Relaxed crystal structures

BaLaF5 (R-3m), relaxed in r2SCAN:
{"group": "R-3m", "cell": {"a": 4.213, "c": 44.303}, "sites": [["Ba", "6c", 0, 0, 0.2088], ["La", "6c", 0, 0, 0.3748], ["F", "6c", 0, 0, 0.0416], ["F", "6c", 0, 0, 0.3216], ["F", "6c", 0, 0, 0.2663], ["F", "6c", 0, 0, 0.4329], ["F", "6c", 0, 0, 0.1465]]}
